Relaxed structures: Fd-3m NdMg2(100) on P42/mnm RuO2(110)

1 cell of NdMg2(100) on 2 of RuO2(110), with [01-1] along [001]; the film is strained by +3.3% and +1.7% in the plane and −1.6% along its normal. The learned potential PET-MAD placed the film on the substrate, for up to three pairs of terminations. DFT then relaxed up to 6 Å on each side of the interface, with the rest of the substrate held and the rest of the film rigid, and the same atoms of each slab alone.

The interface (12 Mg, 6 Nd, 32 O and 16 Ru atoms), relaxed in r2SCAN+rVV10:
66
Lattice="6.2205 0 0 0 6.3195 0 0 0 38.4" pbc="T T F"
O 3.106 0.005 7.341
O 6.216 0.005 7.341
Ru 1.553 0.001 8.433
Ru 4.663 0.001 8.433
O 1.556 1.961 8.465
O 4.666 1.961 8.465
O 1.558 4.363 8.464
O 4.668 4.363 8.464
Ru 0.002 3.162 8.609
Ru 3.112 3.162 8.609
O 0.002 0.001 9.723
O 3.112 0.001 9.723
O 3.109 3.159 10.478
O 6.219 3.159 10.478
Ru 0.001 0.002 11.662
Ru 3.112 0.002 11.662
O 1.556 1.221 11.677
O 4.667 1.221 11.677
Ru 1.555 3.16 11.692
Ru 4.665 3.16 11.692
O 1.557 5.1 11.679
O 4.667 5.1 11.679
O 0 3.16 12.912
O 3.11 3.16 12.912
O 0 0 13.613
O 3.11 0 13.613
O 1.556 1.924 14.8
O 4.667 1.917 14.815
Ru 0.002 3.136 14.838
Ru 3.11 3.135 14.838
Ru 4.665 6.298 14.846
Ru 1.555 0.002 14.855
O 1.557 4.378 14.893
O 4.666 4.369 14.866
O 3.123 0.096 16.043
O 6.207 0.098 16.043
O 0.002 2.979 16.783
O 3.108 2.978 16.782
O 4.665 4.984 17.717
Ru 4.665 3.046 17.946
O 1.555 5.034 17.895
Ru 1.555 3.118 17.977
Ru 0.024 6.205 18.044
Ru 3.086 6.205 18.045
O 1.555 1.183 18.578
O 4.665 1.134 18.84
O 3.119 3.324 19.41
O 6.212 3.324 19.41
Nd 4.666 5.052 20.066
Mg 0.051 1.537 20.183
Mg 3.056 1.537 20.182
Nd 1.555 4.667 20.542
Mg 4.658 0.186 22.846
Mg 4.659 3.084 22.808
Nd 1.548 1.519 23.555
Mg 3.104 4.74 24.759
Mg 6.214 4.74 24.759
Nd 4.659 1.58 25.823
Mg 1.551 0 26.903
Mg 1.553 3.16 26.901
Nd 4.657 4.741 28.109
Mg 0.013 1.581 29.05
Mg 3.087 1.579 29.049
Nd 1.554 4.739 30.038
Mg 4.66 3.182 31.077
Mg 4.662 6.302 31.073

The strained slab of Fd-3m NdMg2(100) alone (12 Mg and 6 Nd atoms), relaxed in r2SCAN+rVV10:
18
Lattice="6.2205 0 0 0 6.3195 0 0 0 25.6" pbc="T T F"
Nd 4.66 4.879 7.202
Mg 0.032 1.719 7.893
Mg 3.068 1.719 7.894
Nd 1.55 4.879 9.029
Mg 4.661 0.141 10.066
Mg 4.661 3.297 10.066
Nd 1.551 1.72 11.084
Mg 3.107 4.879 12.175
Mg 6.217 4.879 12.175
Nd 4.662 1.719 13.239
Mg 1.554 0.139 14.319
Mg 1.556 3.299 14.317
Nd 4.66 4.88 15.525
Mg 0.016 1.72 16.466
Mg 3.09 1.718 16.465
Nd 1.557 4.878 17.454
Mg 4.665 0.122 18.489
Mg 4.663 3.321 18.493

The interface (12 Mg, 6 Nd, 32 O and 16 Ru atoms), relaxed in r2SCAN+rVV10:
66
Lattice="6.2205 0 0 0 6.3195 0 0 0 38.4" pbc="T T F"
O 3.106 0.005 7.268
O 6.216 0.005 7.268
Ru 1.553 0.001 8.36
Ru 4.663 0.001 8.36
O 1.556 1.961 8.392
O 4.666 1.961 8.392
O 1.558 4.363 8.391
O 4.668 4.363 8.391
Ru 0.002 3.162 8.536
Ru 3.112 3.162 8.536
O 0.002 0.001 9.65
O 3.112 0.001 9.65
O 3.109 3.159 10.405
O 6.219 3.159 10.405
Ru 0.001 0.002 11.59
Ru 3.112 0.002 11.59
O 1.556 1.221 11.604
O 4.667 1.221 11.604
Ru 1.555 3.16 11.62
Ru 4.665 3.16 11.62
O 1.557 5.1 11.606
O 4.667 5.1 11.606
O 0 3.16 12.839
O 3.11 3.16 12.839
O 0 0 13.54
O 3.11 0 13.54
O 1.555 1.927 14.739
O 4.666 1.928 14.74
Ru 1.556 0.003 14.782
Ru 4.665 0.003 14.782
Ru 0 3.149 14.754
Ru 3.11 3.15 14.764
O 1.556 4.385 14.801
O 4.665 4.385 14.801
O 0 0.029 16.01
O 3.111 0.077 15.964
O 0 2.997 16.691
O 3.11 3.021 16.704
O 1.532 5.026 17.83
O 4.688 5.027 17.829
Ru 1.531 3.079 17.877
Ru 4.689 3.08 17.874
Ru 3.109 6.206 17.954
Ru 6.22 6.307 17.957
O 1.57 1.163 18.255
O 4.65 1.164 18.26
O 3.11 3.427 19.368
O 0.002 3.418 19.615
Mg 1.585 4.74 19.855
Mg 4.639 4.738 19.855
Nd 3.123 1.418 20.352
Mg 0.006 3.031 21.601
Mg 0.006 6.229 21.851
Nd 3.116 4.743 22.963
Mg 1.572 1.568 23.808
Mg 4.665 1.568 23.81
Nd 0.007 4.697 24.907
Mg 3.117 3.118 25.971
Mg 3.117 6.277 25.971
Nd 0.008 1.538 27.081
Mg 1.562 4.7 28.123
Mg 4.671 4.7 28.118
Nd 3.115 1.541 29.256
Mg 0.002 3.104 30.301
Mg 0.001 6.294 30.305
Nd 3.115 4.698 31.07

The strained slab of Fd-3m NdMg2(100) alone (12 Mg and 6 Nd atoms), relaxed in r2SCAN+rVV10:
18
Lattice="6.2205 0 0 0 6.3195 0 0 0 25.6" pbc="T T F"
Mg 1.609 4.676 7.149
Mg 4.637 4.677 7.149
Nd 3.123 1.515 8.218
Mg 0.013 3.076 9.149
Mg 0.013 6.276 9.149
Nd 3.123 4.679 10.141
Mg 1.566 1.517 11.287
Mg 4.683 1.516 11.288
Nd 0.014 4.676 12.334
Mg 3.124 3.096 13.398
Mg 3.124 6.256 13.398
Nd 0.015 1.516 14.508
Mg 4.677 4.678 15.545
Mg 1.569 4.678 15.551
Nd 3.121 1.519 16.684
Mg 0.009 3.083 17.729
Mg 0.008 6.272 17.733
Nd 3.121 4.677 18.498

The interface (12 Mg, 6 Nd, 32 O and 16 Ru atoms), relaxed in r2SCAN+rVV10:
66
Lattice="6.2205 0 0 0 6.3195 0 0 0 38.4" pbc="T T F"
O 3.106 0.005 6.915
O 6.216 0.005 6.915
Ru 1.553 0.001 8.007
Ru 4.663 0.001 8.007
O 1.556 1.961 8.039
O 4.666 1.961 8.039
O 1.558 4.363 8.038
O 4.668 4.363 8.038
Ru 0.002 3.162 8.184
Ru 3.112 3.162 8.184
O 0.002 0.001 9.297
O 3.112 0.001 9.297
O 3.109 3.159 10.053
O 6.219 3.159 10.053
Ru 0.001 0.002 11.237
Ru 3.112 0.002 11.237
O 1.556 1.221 11.252
O 4.667 1.221 11.252
Ru 1.555 3.16 11.267
Ru 4.665 3.16 11.267
O 1.557 5.1 11.253
O 4.667 5.1 11.253
O 0 3.16 12.486
O 3.11 3.16 12.486
O 0 0 13.187
O 3.11 0 13.187
Ru 1.555 0.005 14.431
Ru 4.665 0 14.436
O 1.555 1.926 14.377
O 4.665 1.925 14.37
Ru 3.112 3.145 14.403
Ru 6.218 3.145 14.403
O 1.555 4.381 14.455
O 4.665 4.382 14.457
O 3.118 0.064 15.642
O 6.213 0.064 15.641
O 3.125 2.968 16.335
O 6.206 2.969 16.335
O 1.554 4.985 17.425
Ru 1.555 3.053 17.479
Ru 4.665 3.059 17.538
O 4.665 4.972 17.478
Ru 0 6.164 17.623
Ru 3.108 6.164 17.625
O 1.554 1.152 17.985
O 4.666 1.129 18.311
O 0.06 3.306 19.015
O 3.049 3.306 19.015
Mg 1.554 4.631 19.541
Mg 0.035 1.479 19.688
Mg 3.081 1.48 19.69
Nd 4.665 4.746 19.954
Nd 1.562 0.007 22.314
Mg 4.672 1.621 22.659
Mg 4.674 4.735 23.226
Nd 1.563 3.199 23.717
Mg 0.008 0.124 25.148
Mg 3.118 0.124 25.148
Nd 4.671 3.29 26.215
Mg 1.563 1.707 27.285
Mg 1.567 4.853 27.302
Nd 4.671 0.135 28.43
Mg 0.001 3.263 29.49
Mg 3.122 3.26 29.491
Nd 1.568 0.128 30.344
Mg 4.676 1.331 31.383

The strained slab of Fd-3m NdMg2(100) alone (12 Mg and 6 Nd atoms), relaxed in r2SCAN+rVV10:
18
Lattice="6.2205 0 0 0 6.3195 0 0 0 25.6" pbc="T T F"
Mg 1.567 0.939 6.616
Nd 4.678 6.134 7.716
Mg 0.026 2.965 8.48
Mg 3.11 2.964 8.481
Nd 1.57 6.138 9.592
Mg 4.68 1.401 10.69
Mg 4.681 4.537 10.677
Nd 1.569 2.984 11.758
Mg 0.017 6.125 12.797
Mg 3.127 6.125 12.797
Nd 4.68 2.972 13.864
Mg 1.573 1.389 14.934
Mg 1.576 4.535 14.951
Nd 4.68 6.137 16.079
Mg 0.01 2.945 17.139
Mg 3.131 2.942 17.14
Nd 1.578 6.13 17.994
Mg 4.686 1.014 19.032
